Relaxed structures: P-3m1 MgBr2(0001) on P63/mmc GaSe(0001)

1 cell of MgBr2(0001) on 1 of GaSe(0001), with [2-1-10] along [11-20]; the film is strained by −1.7% and −1.7% in the plane and +1.2% along its normal. The learned potential PET-MAD placed the film on the substrate, for up to three pairs of terminations. DFT then relaxed up to 6 Å on each side of the interface, with the rest of the substrate held and the rest of the film rigid, and the same atoms of each slab alone.

The interface (6 Br, 6 Ga, 3 Mg and 6 Se atoms), relaxed in r2SCAN+rVV10:
21
Lattice="3.7575 0 0 -1.8787 3.2541 0 0 0 53.76" pbc="T T F"
Se -0.001 2.173 6.984
Ga 1.877 1.087 8.148
Ga 1.88 1.085 10.588
Se 0 2.169 11.75
Se 1.879 1.085 15.009
Ga 0 2.169 16.169
Ga 0 2.169 18.602
Se 1.879 1.085 19.761
Se 0 2.169 23.021
Ga 1.879 1.085 24.177
Ga 1.88 1.085 26.609
Se 0.002 2.169 27.765
Br 1.886 1.077 31.058
Mg 0.007 2.162 32.58
Br -1.872 3.246 34.103
Br 0.019 2.157 37.389
Mg -1.86 3.242 38.91
Br 1.898 1.072 40.43
Br 0.017 2.153 43.739
Mg -1.864 3.238 45.26
Br 1.896 1.069 46.789

The strained slab of P-3m1 MgBr2(0001) alone (6 Br and 3 Mg atoms), relaxed in r2SCAN+rVV10:
9
Lattice="3.7575 0 0 -1.8787 3.2541 0 0 0 28.8" pbc="T T F"
Br 1.897 1.072 6.527
Mg 0.017 2.16 8.054
Br -1.86 3.241 9.574
Br 0.022 2.156 12.874
Mg -1.857 3.241 14.394
Br 1.901 1.071 15.914
Br 0.02 2.152 19.224
Mg -1.861 3.237 20.744
Br 1.899 1.069 22.273
